Relaxed surfaces of NaBiCl4 (P2/c)

Miller indices refer to the conventional cell with roughly a = 6.5 Å, b = 7.9 Å, c = 7.0 Å, beta = 92.9°. A slab's termination, or an adsorbate's site, needn't be the most stable one. Unless it was free, the lattice is the bulk crystal's, which may come from another functional.

A (010) slab (4 Bi, 16 Cl and 4 Na atoms), relaxed in r2SCAN:
24
Lattice="6.3127 0 0 -0.3031 6.9636 0 0 0 28.6463" pbc="T T F"
Cl 1.471 4.008 7.368
Cl 4.387 6.437 7.368
Na -0.076 1.741 7.919
Bi 2.929 5.223 9.115
Cl 1.603 0.424 9.561
Cl 4.558 3.058 9.561
Cl 1.467 3.915 11.307
Cl 4.391 6.53 11.307
Bi 3.081 1.741 11.708
Na -0.227 5.223 13.13
Cl 1.538 0.618 13.464
Cl 4.623 2.864 13.464
Cl 1.386 4.1 15.182
Cl 4.472 6.346 15.182
Na -0.076 1.741 15.516
Bi 2.929 5.223 16.938
Cl 1.619 0.434 17.339
Cl 4.542 3.048 17.339
Cl 1.451 3.905 19.085
Cl 4.407 6.54 19.085
Bi 3.081 1.741 19.531
Na -0.227 5.223 20.727
Cl 1.623 0.526 21.278
Cl 4.538 2.956 21.278

A (010) slab with N2 added as an adsorbate (4 Bi, 16 Cl, 2 N and 4 Na atoms), relaxed in r2SCAN with the first 12 atoms held:
26
Lattice="6.3127 0 0 -0.3031 6.9636 0 0 0 28.6463" pbc="T T F"
Cl 1.471 4.008 6.118
Cl 4.387 6.437 6.118
Na -0.076 1.741 6.669
Bi 2.929 5.223 7.865
Cl 1.603 0.424 8.311
Cl 4.558 3.058 8.311
Cl 1.467 3.915 10.057
Cl 4.391 6.53 10.057
Bi 3.081 1.741 10.458
Na -0.227 5.223 11.88
Cl 1.538 0.618 12.214
Cl 4.623 2.864 12.214
Cl 1.386 4.101 13.937
Cl 4.472 6.345 13.936
Na -0.076 1.741 14.26
Bi 2.929 5.224 15.696
Cl 1.619 0.439 16.085
Cl 4.548 3.05 16.088
Cl 4.408 6.534 17.841
Cl 1.458 3.921 17.851
Bi 3.082 1.743 18.267
Na 6.08 5.224 19.518
Cl 1.629 0.547 20.028
Cl 4.542 2.927 20.03
N 6.012 5.273 22.122
N 5.975 5.297 23.213
